Relaxed point defects in Bi2Sn5O13 (P-1)

Each is one defect in a periodic cell, named by the atoms that it adds and removes. Nearby atoms may have rearranged, and its site needn't be the most stable one. Unless it was free, the lattice is the bulk crystal's, which may come from another functional.

O in place of one Bi atom (Bi11O79Sn30, charge +1), loosely relaxed in r2SCAN+rVV10:
120
Lattice="5.7577 7.6705 0.0205 -8.8299 3.9618 0.0005 -2.0185 -0.4798 18.4029" pbc="T T T"
O -1.765 1.608 0.076
O -2.761 5.548 0.072
O -3.824 9.432 0.092
O -4.221 3.12 0.71
O -5.275 6.988 0.705
O 2.483 6.893 0.787
Sn 3.279 5.003 1.087
Sn -4.479 5.119 1.068
Sn 2.244 8.9 1.134
Sn -0.434 2.081 1.582
Sn -1.424 5.976 1.59
Sn -2.523 9.85 1.635
O -0.678 4.084 1.906
O -1.68 8 1.916
O -8.507 4.18 1.977
O -2.136 1.672 2.642
O -3.116 5.53 2.65
O -5.548 4.926 2.73
O -4.222 9.331 2.66
O 2.169 4.778 2.781
O 1.155 8.834 2.855
O 0.674 2.358 3.321
O -0.252 6.277 3.258
O -1.503 10.148 3.433
Sn -7.266 4.512 3.618
Sn 0.366 4.339 3.678
Sn -0.608 8.255 3.656
Bi -3.255 2.735 4.143
Bi 3.182 6.238 4.162
Bi -4.313 6.541 4.218
O -1.294 3.851 4.827
O -2.229 7.553 4.865
O -9.101 3.746 5.111
O -6.323 5.22 5.207
O 1.356 5.208 5.214
O -0.029 9.064 5.407
O -2.988 1.145 5.494
O -4.847 8.891 5.673
O -3.719 5.193 5.818
O -0.708 0.52 6.155
Bi -1.504 5.267 6.436
Bi -2.195 9.034 6.441
Sn 2.34 4.703 6.942
Sn 1.311 8.657 6.916
Sn -5.485 4.812 6.977
O 4.859 7.42 7.227
O -4.625 2.98 7.325
O 2.08 6.765 7.336
O -5.834 6.791 7.463
O -7.191 3.942 7.608
O 0.502 4.366 7.616
O -0.491 8.156 7.724
O -1.977 3.795 7.941
O -2.948 7.534 7.953
O -3.334 1.24 8.687
O -5.37 9.032 8.704
O -4.447 5.105 8.811
Sn -3.59 3.262 9.091
Sn 3.003 7.022 9.132
Sn -4.636 7.136 9.107
Sn -0.422 3.896 9.316
Sn -8.111 4.042 9.323
Sn -1.486 7.77 9.434
O 0.481 2.08 9.594
O -0.698 5.922 9.717
O -1.769 9.78 9.778
O -4.127 11.282 10.165
O -2.042 3.395 10.499
O -3.125 7.336 10.567
O -4.537 2.892 10.818
O 2.206 6.725 10.899
O -5.577 6.883 10.865
O 0.661 4.223 11.055
O -7.087 4.329 11.066
O -0.338 8.099 11.116
Sn -6.375 2.442 11.465
Sn 0.361 6.215 11.499
Sn -7.408 6.344 11.469
Bi -2.524 1.957 12.066
Bi -3.593 5.867 12.114
Bi -4.463 9.627 12.064
O -0.33 2.051 12.653
O -1.396 5.982 12.722
O -2.356 9.87 12.718
O -5.558 2.128 13.269
O 1.204 5.85 13.285
O -6.586 5.979 13.269
O -4.048 7.505 13.449
O -2.905 3.496 13.492
O 3.894 7.161 13.501
Bi -8.38 4.849 14.328
Bi -0.6 4.773 14.35
Bi -1.548 8.677 14.382
Sn -4.466 2.992 14.743
Sn 2.297 6.759 14.745
Sn -5.537 6.878 14.768
O -3.711 1.094 15.062
O -4.72 5.001 15.065
O -5.85 8.838 15.184
O -6.229 2.504 15.7
O -7.279 6.358 15.689
O 0.51 6.353 15.686
O -0.905 1.875 15.779
O -1.925 5.775 15.788
O -2.933 9.624 15.821
O -3.394 3.268 16.501
O 3.401 7.065 16.495
O -4.408 7.154 16.499
Sn -2.624 1.386 16.811
Sn -3.63 5.283 16.813
Sn -4.662 9.16 16.848
Sn -7.37 2.374 17.384
Sn -8.398 6.242 17.362
Sn -0.575 6.175 17.38
O 0.177 4.28 17.72
O -7.611 4.363 17.718
O -0.867 8.153 17.773
O -1.297 1.824 18.34
O -2.306 5.713 18.339
O -3.359 9.627 18.391

O in place of one Bi atom (Bi11O79Sn30, charge -1), loosely relaxed in r2SCAN+rVV10:
120
Lattice="5.7577 7.6705 0.0205 -8.8299 3.9618 0.0005 -2.0185 -0.4798 18.4029" pbc="T T T"
O -1.778 1.589 0.085
O -2.812 5.535 0.077
O -3.857 9.454 0.098
O -4.236 3.131 0.666
O -5.289 6.999 0.692
O 2.454 6.904 0.767
Sn 3.247 5.014 1.119
Sn -4.551 5.111 1.107
Sn 2.211 8.91 1.13
Sn -0.456 2.073 1.619
Sn -1.478 5.965 1.6
Sn -2.545 9.863 1.66
O -0.688 4.083 1.902
O -1.726 7.995 1.901
O -8.587 4.171 2.049
O -2.193 1.697 2.633
O -3.183 5.526 2.645
O -5.699 4.918 2.716
O -4.236 9.323 2.666
O 2.148 4.791 2.792
O 1.067 8.896 2.798
O -0.264 6.289 3.228
O 0.623 2.357 3.373
O -1.53 10.139 3.447
Sn 0.36 4.358 3.691
Sn -0.648 8.252 3.657
Sn -7.383 4.488 3.773
Bi -3.335 2.7 4.169
Bi -4.363 6.591 4.231
Bi 3.254 6.297 4.252
O -1.315 3.919 4.817
O -2.253 7.576 4.849
O 1.368 5.207 5.223
O -6.245 5.265 5.21
O -8.975 3.67 5.28
O -3.05 1.031 5.377
O -0.043 9.044 5.403
O -4.839 8.829 5.685
O -3.679 5.309 5.835
O -0.617 0.493 6.427
Bi -1.49 5.341 6.405
Bi -2.184 9.094 6.433
Sn 1.35 8.629 6.88
Sn 2.364 4.692 6.953
Sn -5.388 4.818 6.967
O -4.435 2.991 7.18
O 2.116 6.745 7.31
O -5.822 6.773 7.494
O 0.539 4.365 7.624
O -6.948 3.834 7.662
O -3.811 11.269 7.661
O -0.421 8.194 7.761
O -1.945 3.876 7.945
O -2.907 7.493 7.964
O -3.259 1.244 8.642
O -5.334 9.004 8.73
O -4.405 5.085 8.825
Sn -3.548 3.246 9.04
Sn 3.188 7.049 9.009
Sn -4.593 7.123 9.105
Sn -8.129 4.017 9.205
Sn -0.397 3.9 9.298
Sn -1.46 7.771 9.419
O 0.465 2.058 9.565
O -0.681 5.918 9.725
O -1.818 9.76 9.785
O -4.089 11.296 10.32
O -2.018 3.375 10.48
O -3.099 7.348 10.588
O -4.524 2.855 10.762
O 2.26 6.723 10.78
O -5.554 6.853 10.858
O 0.696 4.21 11.042
O -7.067 4.325 10.983
O -0.319 8.102 11.118
Sn -6.378 2.457 11.421
Sn 0.424 6.222 11.448
Sn -7.397 6.309 11.42
Bi -4.512 9.761 11.949
Bi -2.545 1.957 12.037
Bi -3.57 5.864 12.097
O -0.328 2.053 12.627
O -1.359 5.974 12.692
O -2.37 9.927 12.7
O -5.56 2.141 13.235
O -6.593 5.969 13.25
O 1.23 5.875 13.251
O -2.915 3.479 13.5
O 3.858 7.242 13.464
O -3.98 7.419 13.505
Bi -0.598 4.785 14.327
Bi -8.399 4.872 14.312
Bi -1.614 8.689 14.323
Sn -4.493 2.981 14.737
Sn 2.299 6.764 14.733
Sn -5.536 6.869 14.749
O -3.754 1.085 15.091
O -4.766 4.98 15.091
O -5.84 8.84 15.159
O -6.28 2.521 15.663
O 0.507 6.326 15.674
O -7.306 6.394 15.67
O -0.93 1.882 15.785
O -1.945 5.745 15.787
O -2.968 9.602 15.817
O -3.428 3.257 16.507
O -4.445 7.144 16.511
O 3.4 7.064 16.48
Sn -2.645 1.382 16.828
Sn -3.668 5.273 16.827
Sn -4.693 9.148 16.859
Sn -7.397 2.379 17.363
Sn -0.604 6.17 17.371
Sn -8.417 6.25 17.363
O 0.148 4.283 17.73
O -7.646 4.37 17.706
O -0.885 8.156 17.743
O -2.346 5.72 18.34
O -1.316 1.811 18.356
O -3.389 9.646 18.392

O in place of one Bi atom (Bi11O79Sn30, charge -3), loosely relaxed in r2SCAN+rVV10:
120
Lattice="5.7577 7.6705 0.0205 -8.8299 3.9618 0.0005 -2.0185 -0.4798 18.4029" pbc="T T T"
O -1.752 1.56 0.013
O -2.865 5.553 0.056
O -3.775 9.229 0.081
O -4.129 3.024 0.576
O 2.61 6.838 0.588
O -5.365 6.864 0.812
Sn 2.265 8.798 1.042
Sn 3.304 4.932 1.082
Sn -4.545 4.98 1.217
Sn -0.429 1.961 1.566
Sn -1.529 5.787 1.668
Sn -2.47 9.701 1.654
O -8.471 4.047 1.844
O -0.601 3.968 1.882
O -1.721 7.825 1.962
O -2.151 1.508 2.581
O 2.121 5.031 2.645
O -3.131 5.09 2.622
O 1.075 8.618 2.644
O -4.235 9.413 2.622
O -5.633 4.165 2.667
O 0.956 2.302 3.036
O -0.415 6.082 3.405
O -1.605 9.929 3.519
Sn 0.595 4.249 3.597
Sn -7.357 4.352 3.616
Sn -0.581 8.122 3.701
Bi -3.57 2.739 3.998
Bi 3.445 6.558 4.131
O -9.188 3.975 4.683
O -0.761 3.544 4.954
O -1.942 7.55 5.111
O 0.468 9.169 5.137
O 1.464 5.238 5.184
O -6.966 5.221 5.376
O -4.282 5.28 5.378
O -3.111 4.432 5.531
O -2.708 1.391 5.684
O -4.709 9.241 5.78
Bi -1.202 5.269 6.212
Bi -0.428 1.485 6.257
Bi -2.484 9.172 6.304
Sn 2.406 4.892 6.918
Sn -5.599 4.976 6.886
Sn 1.375 8.804 6.917
O -4.766 3.107 7.371
O 2.01 6.887 7.399
O -5.773 6.977 7.375
O 0.599 4.343 7.63
O -0.461 8.328 7.627
O -7.266 4.41 7.764
O -1.915 3.88 7.928
O -2.994 7.776 7.922
O -0.96 -0.098 7.956
O -4.394 5.281 8.702
O -3.346 1.412 8.756
O -5.448 9.124 8.807
Sn -3.604 3.445 9.021
Sn 3.146 7.196 9.088
Sn -4.641 7.267 9.063
Sn -0.433 4.041 9.307
Sn -1.455 7.922 9.299
Sn -8.319 4.103 9.366
O 0.272 2.166 9.721
O -0.667 6.066 9.656
O -1.808 9.899 9.757
O -2.099 3.656 10.53
O -3.094 7.419 10.499
O -9.936 3.719 10.585
O -4.574 3.075 10.781
O -5.584 6.905 10.823
O 2.205 6.866 10.84
O 0.681 4.352 11.037
O -0.354 8.222 11.05
O -7.169 4.421 11.091
Sn -6.406 2.556 11.425
Sn -7.436 6.44 11.44
Sn 0.369 6.353 11.444
Bi -2.552 2.078 11.953
Bi -3.577 5.92 11.996
Bi -4.603 9.805 12.025
O -0.363 2.197 12.667
O -1.378 6.052 12.668
O -2.408 9.923 12.693
O -5.573 2.157 13.214
O 1.211 5.929 13.23
O -6.623 6.081 13.247
O -2.933 3.509 13.495
O 3.846 7.275 13.543
O -3.959 7.395 13.498
Bi -0.628 4.777 14.271
Bi -8.416 4.886 14.264
Bi -1.647 8.685 14.301
Sn -4.5 2.966 14.729
Sn 2.265 6.734 14.76
Sn -5.51 6.838 14.752
O -3.776 1.06 15.083
O -4.783 4.949 15.098
O -5.837 8.808 15.144
O -6.278 2.488 15.644
O -0.902 1.839 15.749
O 0.484 6.245 15.658
O -7.251 6.285 15.711
O -1.959 5.652 15.789
O -2.972 9.63 15.788
O -3.421 3.228 16.48
O 3.367 7.014 16.504
O -4.358 7.13 16.451
Sn -2.626 1.362 16.785
Sn -4.666 9.115 16.847
Sn -3.685 5.232 16.862
Sn -7.359 2.302 17.362
Sn -8.374 6.136 17.394
Sn -0.619 6.05 17.364
O 0.208 4.174 17.688
O -0.883 8.051 17.662
O -7.655 4.265 17.775
O -1.31 1.76 18.29
O -2.34 5.603 18.379
O -3.333 9.483 18.37

O in place of one Bi atom (Bi11O79Sn30, charge -2, atomic moments summing to 0.9 μB), loosely relaxed in r2SCAN+rVV10:
120
Lattice="5.7577 7.6705 0.0205 -8.8299 3.9618 0.0005 -2.0185 -0.4798 18.4029" pbc="T T T"
O -1.717 1.492 0.014
O -2.861 5.553 0.051
O -3.788 9.248 0.077
O -4.093 3.021 0.532
O 2.529 6.796 0.677
O -5.355 6.841 0.823
Sn 2.283 8.793 0.997
Sn 3.307 4.903 1.112
Sn -4.526 4.962 1.199
Sn -0.41 1.937 1.567
Sn -1.512 5.772 1.64
Sn -2.451 9.693 1.623
O -8.42 4.041 1.839
O -0.566 3.949 1.86
O -1.732 7.811 1.949
O -2.163 1.511 2.574
O -3.099 5.048 2.617
O 1.063 8.758 2.609
O -4.203 9.437 2.614
O -5.568 4.133 2.691
O 2.236 4.885 2.782
O 0.896 2.255 3.122
O -0.307 6.111 3.293
O -1.596 9.906 3.506
Sn 0.569 4.227 3.595
Sn -7.326 4.311 3.621
Sn -0.57 8.112 3.661
Bi -3.62 2.696 3.909
Bi 3.484 6.526 4.117
O -9.161 3.953 4.702
O -0.868 3.616 4.929
O -1.853 7.517 5.115
O 0.523 9.109 5.098
O -6.679 5.117 5.301
O 1.305 5.235 5.269
O -3.155 4.851 5.408
O -2.691 1.395 5.705
O -4.75 9.181 5.745
O -3.935 5.778 5.972
Bi -0.554 1.477 6.247
Bi -0.967 5.325 6.26
Bi -2.461 9.119 6.307
Sn 2.415 4.891 6.93
Sn 1.361 8.812 6.908
Sn -5.644 4.961 6.969
O -4.658 3.169 7.245
O 1.965 6.886 7.394
O -5.846 6.96 7.436
O -0.493 8.411 7.63
O -7.316 4.261 7.712
O 0.599 4.363 7.666
O -1.038 -0.007 7.943
O -1.93 3.903 7.898
O -3.008 7.761 7.936
O -3.418 1.418 8.742
O -4.493 5.255 8.777
O -5.419 9.15 8.778
Sn -3.61 3.449 9.016
Sn 3.093 7.208 9.094
Sn -4.66 7.271 9.091
Sn -0.471 4.037 9.325
Sn -1.479 7.928 9.312
Sn -8.357 4.105 9.353
O -0.672 6.075 9.632
O 0.297 2.177 9.673
O -1.872 9.893 9.779
O -2.12 3.626 10.516
O -3.107 7.389 10.504
O -1.143 -0.224 10.563
O -4.596 3.059 10.756
O 2.175 6.848 10.837
O -5.612 6.963 10.845
O -0.377 8.225 11.047
O 0.633 4.349 11.051
O -7.178 4.43 11.056
Sn -6.422 2.567 11.418
Sn -7.453 6.44 11.432
Sn 0.338 6.355 11.446
Bi -2.568 2.049 11.966
Bi -3.592 5.906 12.016
Bi -4.6 9.804 12.02
O -0.38 2.17 12.645
O -1.407 6.039 12.66
O -2.414 9.943 12.696
O -5.57 2.154 13.196
O 1.174 5.95 13.234
O -6.647 6.076 13.246
O -2.929 3.493 13.495
O 3.823 7.279 13.524
O -3.968 7.401 13.494
Bi -0.63 4.765 14.264
Bi -8.42 4.88 14.261
Bi -1.649 8.682 14.283
Sn -4.505 2.958 14.72
Sn -5.519 6.833 14.744
Sn 2.256 6.729 14.756
O -3.787 1.053 15.086
O -4.77 4.948 15.073
O -5.84 8.805 15.128
O -6.291 2.495 15.62
O -0.898 1.858 15.745
O 0.5 6.206 15.68
O -7.243 6.265 15.717
O -1.953 5.635 15.784
O -2.973 9.613 15.777
O -4.372 7.121 16.447
O -3.445 3.215 16.489
O 3.387 7.014 16.483
Sn -2.615 1.36 16.772
Sn -3.689 5.226 16.842
Sn -4.672 9.107 16.831
Sn -7.356 2.292 17.337
Sn -0.616 6.024 17.369
Sn -8.365 6.125 17.395
O -0.858 8.037 17.639
O 0.215 4.157 17.725
O -7.663 4.248 17.783
O -1.304 1.755 18.289
O -2.347 5.596 18.36
O -3.32 9.453 18.351

O in place of one Sn atom (Bi12O79Sn29, charge -2), loosely relaxed in r2SCAN+rVV10:
120
Lattice="5.7577 7.6705 0.0205 -8.8299 3.9618 0.0005 -2.0185 -0.4798 18.4029" pbc="T T T"
O -1.781 1.64 0.061
O -2.807 5.478 0.103
O -3.779 9.279 0.1
O 2.586 6.881 0.633
O -4.278 3.073 0.756
O -5.364 6.925 0.764
Sn 3.288 4.981 1.066
Sn 2.26 8.847 1.109
Sn -4.555 5.073 1.172
Sn -0.449 2.044 1.593
Sn -1.463 5.912 1.629
Sn -2.477 9.766 1.634
O -8.458 4.122 1.877
O -1.625 7.932 1.926
O -0.72 4.042 1.972
O -2.152 1.569 2.64
O -3.215 5.631 2.642
O 2.112 4.987 2.671
O -4.211 9.348 2.653
O 1.135 8.625 2.772
O -5.547 4.769 2.955
O 0.865 2.367 3.16
O -0.416 6.162 3.424
O -1.408 10.066 3.396
Sn 0.499 4.314 3.676
Sn -7.428 4.404 3.67
Sn -0.614 8.174 3.737
Bi -3.579 2.53 4.195
Bi 3.347 6.396 4.174
Bi -4.34 6.354 4.415
O -9.12 4.009 4.781
O -2.252 7.667 4.913
O -0.915 3.624 4.98
O 1.593 5.152 5.172
O 0.47 9.007 5.24
O -6.679 5.35 5.379
O -3.422 4.827 5.462
O -2.741 1.331 5.783
O -4.682 9.147 5.782
Bi -0.585 1.505 6.342
Bi -1.442 5.221 6.339
O -6.25 4.448 6.431
Bi -2.533 9.214 6.407
Sn 2.39 4.799 7.007
Sn 1.313 8.715 7.117
O -7.464 4.168 7.211
O -5.731 6.917 7.328
O 2.098 6.825 7.402
O -4.832 2.936 7.598
O 0.521 4.362 7.608
O -0.513 8.045 7.603
O -0.876 -0.18 7.885
O -1.95 3.751 7.869
O -3.006 7.68 7.886
O -3.204 1.314 8.819
O -5.392 9.067 8.831
Sn -4.67 7.133 8.995
Sn -3.628 3.39 9.08
Sn 3.232 7.111 9.122
Sn -0.447 3.959 9.303
Sn -8.192 4.05 9.254
Sn -1.504 7.833 9.324
O -3.856 5.347 9.437
O 0.451 2.104 9.552
O -1.618 9.895 9.589
O -0.761 5.964 9.715
O -2.017 3.408 10.489
O -9.805 3.611 10.505
O -3.159 7.666 10.55
O 2.233 6.806 10.849
O -5.585 6.913 10.823
O -4.495 2.949 10.883
O 0.679 4.266 11.013
O -7.042 4.375 10.956
O -0.334 8.162 11.012
Sn -6.363 2.487 11.402
Sn 0.394 6.284 11.433
Sn -7.415 6.364 11.417
Bi -3.627 5.933 11.796
Bi -2.56 1.956 11.982
Bi -4.535 9.674 12.006
O -0.322 2.088 12.62
O -1.349 6.051 12.646
O -2.366 9.907 12.646
O -5.593 2.101 13.243
O 1.235 5.856 13.229
O -6.592 5.966 13.225
O -4.016 7.461 13.445
O -2.901 3.439 13.497
O 3.902 7.19 13.552
Bi -0.651 4.791 14.238
Bi -8.408 4.831 14.256
Bi -1.649 8.657 14.281
Sn -4.482 2.952 14.716
Sn 2.292 6.721 14.735
Sn -5.501 6.83 14.713
O -3.75 1.051 15.087
O -4.775 4.938 15.106
O -5.881 8.786 15.196
O 0.473 6.324 15.627
O -6.253 2.473 15.682
O -7.256 6.287 15.68
O -0.902 1.799 15.772
O -1.957 5.708 15.788
O -2.962 9.621 15.801
O -3.403 3.228 16.486
O 3.342 7.01 16.538
O -4.393 7.111 16.483
Sn -2.635 1.354 16.802
Sn -3.666 5.227 16.836
Sn -4.673 9.112 16.833
Sn -0.594 6.126 17.332
Sn -8.397 6.191 17.345
Sn -7.367 2.336 17.367
O 0.203 4.235 17.68
O -7.651 4.313 17.785
O -0.881 8.113 17.755
O -1.322 1.828 18.325
O -2.315 5.642 18.361
O -3.354 9.561 18.365

O in place of one Sn atom (Bi12O79Sn29, charge -4), loosely relaxed in r2SCAN+rVV10:
120
Lattice="5.7577 7.6705 0.0205 -8.8299 3.9618 0.0005 -2.0185 -0.4798 18.4029" pbc="T T T"
O -1.642 1.474 0.013
O -3.812 9.394 0.048
O -2.848 5.478 0.056
O 2.542 6.802 0.694
O -4.847 3.552 0.769
O -5.316 6.915 0.812
Sn 3.294 4.915 1.061
Sn 2.379 8.757 1.063
O -3.537 3.123 1.306
Sn -0.355 1.937 1.593
Sn -1.659 5.745 1.623
Sn -2.468 9.736 1.611
O -0.645 3.94 1.903
O -8.297 4.083 1.919
O -1.845 7.815 1.974
O -2.052 1.37 2.628
O 1.055 8.733 2.615
O -4.224 9.428 2.611
O 2.199 4.864 2.757
O -2.873 5.172 3.13
O 0.878 2.299 3.221
O -0.278 6.158 3.214
O -5.391 4.306 3.272
O -1.534 9.939 3.46
Sn 0.474 4.291 3.638
Sn -0.61 8.103 3.648
Bi -3.65 2.794 3.683
Sn -7.351 4.325 3.779
Bi -4.544 6.189 3.867
Bi 3.318 6.388 4.133
O -1.03 3.708 4.93
O -9.036 3.905 4.885
O -2.108 7.537 4.986
O 0.42 9.017 5.135
O 1.491 5.198 5.18
O -6.535 5.421 5.312
O -3.823 5.219 5.748
O -2.71 1.28 5.753
O -4.739 9.09 5.769
Bi -1.635 5.284 6.247
Bi -0.656 1.488 6.309
Bi -2.517 9.138 6.312
Sn 1.341 8.728 6.896
Sn 2.343 4.831 6.966
Sn -5.509 4.935 6.967
O -4.74 3.05 7.354
O 1.999 6.822 7.418
O -5.796 6.928 7.458
O 0.513 4.332 7.599
O -0.499 8.253 7.612
O -7.265 4.316 7.664
O -0.997 -0.058 7.944
O -2 3.778 7.892
O -3.01 7.703 7.924
O -3.42 1.331 8.766
O -4.38 5.223 8.758
O -5.415 9.101 8.793
Sn -3.64 3.343 9.079
Sn -4.643 7.235 9.118
Sn 3.127 7.151 9.115
Sn -0.459 3.995 9.289
Sn -8.292 4.076 9.321
Sn -1.466 7.88 9.317
O 0.288 2.128 9.684
O -0.715 6.012 9.663
O -1.795 9.866 9.731
O -2.093 3.562 10.501
O -9.921 3.66 10.546
O -3.098 7.392 10.519
O -4.614 3.059 10.803
O -5.611 6.881 10.838
O 2.187 6.802 10.85
O 0.689 4.31 10.998
O -7.178 4.388 11.05
O -0.364 8.176 11.063
Sn -6.427 2.525 11.448
Sn 0.35 6.288 11.459
Sn -7.457 6.388 11.476
Bi -3.549 5.851 12.026
Bi -2.421 2.033 12.076
Bi -4.56 9.786 12.059
O -0.331 2.246 12.71
O -1.382 5.954 12.66
O -2.39 9.863 12.697
O -5.558 2.179 13.228
O -6.542 6.008 13.236
O 1.173 5.921 13.264
O -2.911 3.553 13.518
O -3.896 7.34 13.507
O 3.813 7.32 13.475
Bi -1.578 8.608 14.307
Bi -0.635 4.73 14.36
Bi -8.327 4.892 14.56
Sn 2.269 6.777 14.743
Sn -5.485 6.862 14.731
Sn -4.483 2.983 14.754
O -5.747 8.874 15.042
O -3.698 1.102 15.055
O -4.835 4.946 15.157
O -0.919 2.085 15.719
O -6.198 2.366 15.673
O 0.505 6.315 15.711
O -7.288 6.555 15.658
O -1.975 5.734 15.804
O -2.913 9.469 15.758
O 3.47 7.069 16.42
O -3.4 3.246 16.502
O -4.43 7.143 16.478
Sn -2.536 1.41 16.775
O -7.986 4.283 16.806
Sn -4.657 9.139 16.803
Sn -3.694 5.26 16.908
Sn -7.383 2.431 17.328
Sn -0.635 6.12 17.396
Sn -8.265 6.166 17.469
O 0.153 4.224 17.676
O -0.804 8.187 17.774
O -1.232 1.743 18.323
O -3.355 9.524 18.325
O -2.329 5.699 18.413

O in place of one Sn atom (Bi12O79Sn29, charge -6), loosely relaxed in r2SCAN+rVV10:
120
Lattice="5.7577 7.6705 0.0205 -8.8299 3.9618 0.0005 -2.0185 -0.4798 18.4029" pbc="T T T"
O -3.789 9.4 0.025
O -4.043 3.161 0.469
O 2.494 6.942 0.65
O -5.314 7.001 0.944
Sn 3.269 5.081 1.048
Sn 2.226 8.972 0.979
Sn -1.665 5.73 1.522
Sn -0.464 1.895 1.644
Sn -2.476 9.75 1.632
O -0.707 3.931 1.841
O -1.9 7.797 1.906
O -8.397 4.056 2.004
O 0.762 9.013 2.424
O -2.26 1.453 2.552
O -4.278 9.463 2.593
O 2.122 4.958 2.68
O -5.606 4.422 2.854
O -3.044 5.228 2.867
O -0.338 6.128 3.13
O 0.83 2.324 3.151
Bi -4.773 6.308 3.179
O -1.681 9.84 3.512
Sn 0.448 4.282 3.6
Sn -0.636 8.054 3.598
Sn -7.327 4.278 3.914
Bi -4.081 2.804 4.012
Bi 3.251 6.46 4.151
O -1.03 3.787 4.92
O -9.109 3.98 4.909
O 0.857 8.382 4.946
O -2.046 7.529 5.012
O 1.553 5.148 5.127
O -5.969 3.227 5.255
O -6.743 5.737 5.26
O -3.823 5.013 5.56
O -4.696 9.146 5.708
O -2.681 1.561 5.856
Bi -1.819 5.328 6.2
Bi -2.49 9.226 6.224
Bi -0.557 1.651 6.314
Sn -5.544 4.79 6.668
Sn 2.421 4.74 6.902
Sn 1.407 8.689 6.909
O -5.621 6.869 7.312
O 2.109 6.78 7.362
O -4.747 2.967 7.472
O -0.443 8.224 7.537
O 0.66 4.197 7.633
O -7.219 4.462 7.682
O -0.923 -0.051 7.931
O -1.919 3.713 7.907
O -2.949 7.752 7.886
O -4.232 5.198 8.651
O -3.365 1.269 8.841
O -5.364 9.034 8.765
Sn -4.588 7.145 9.02
Sn -3.587 3.33 9.066
Sn 3.212 7.093 9.072
Sn -1.413 7.884 9.245
Sn -0.406 3.993 9.266
Sn -8.231 4.081 9.303
O -0.626 6.021 9.612
O -1.703 9.874 9.692
O 0.243 2.1 9.763
O -2.045 3.624 10.525
O -3.046 7.374 10.469
O -4.084 11.259 10.551
O -4.547 3.085 10.822
O 2.273 6.743 10.827
O -5.565 6.808 10.779
O 0.732 4.303 11.005
O -0.3 8.171 11.001
O -7.133 4.372 11.067
Sn -6.359 2.506 11.422
Sn 0.414 6.296 11.415
Sn -7.417 6.377 11.471
Bi -2.357 2.028 12.009
Bi -3.517 5.864 11.969
Bi -4.532 9.768 12.05
O -1.328 5.971 12.621
O -0.289 2.217 12.724
O -2.325 9.857 12.691
O -5.475 2.103 13.193
O 1.229 5.952 13.235
O -6.547 6.082 13.265
O -2.846 3.5 13.5
O 3.855 7.319 13.47
O -3.876 7.368 13.457
Bi -0.567 4.728 14.286
Bi -1.535 8.661 14.343
Bi -8.26 4.924 14.616
Sn -4.432 2.974 14.711
Sn 2.318 6.781 14.738
Sn -5.432 6.897 14.724
O -3.704 1.088 15.105
O -4.749 4.974 15.069
O -5.696 8.891 15.06
O -6.217 2.517 15.587
O -1.918 5.686 15.736
O 0.575 6.236 15.685
O -7.196 6.539 15.748
O -0.868 2.091 15.775
O -2.881 9.592 15.761
O 3.512 7.09 16.425
O -4.296 7.192 16.417
O -3.369 3.256 16.465
Sn -2.518 1.423 16.816
Sn -3.649 5.267 16.841
Sn -4.58 9.178 16.821
O -7.926 4.319 16.92
Sn -0.615 6.136 17.34
Sn -7.292 2.471 17.369
Sn -8.26 6.183 17.55
O -0.886 8.124 17.554
O 0.205 4.235 17.701
O -4.895 5.121 18.341
O -2.295 5.633 18.35
O -3.693 1.015 18.394
O -1.227 1.73 18.377
O -3.302 9.596 18.367
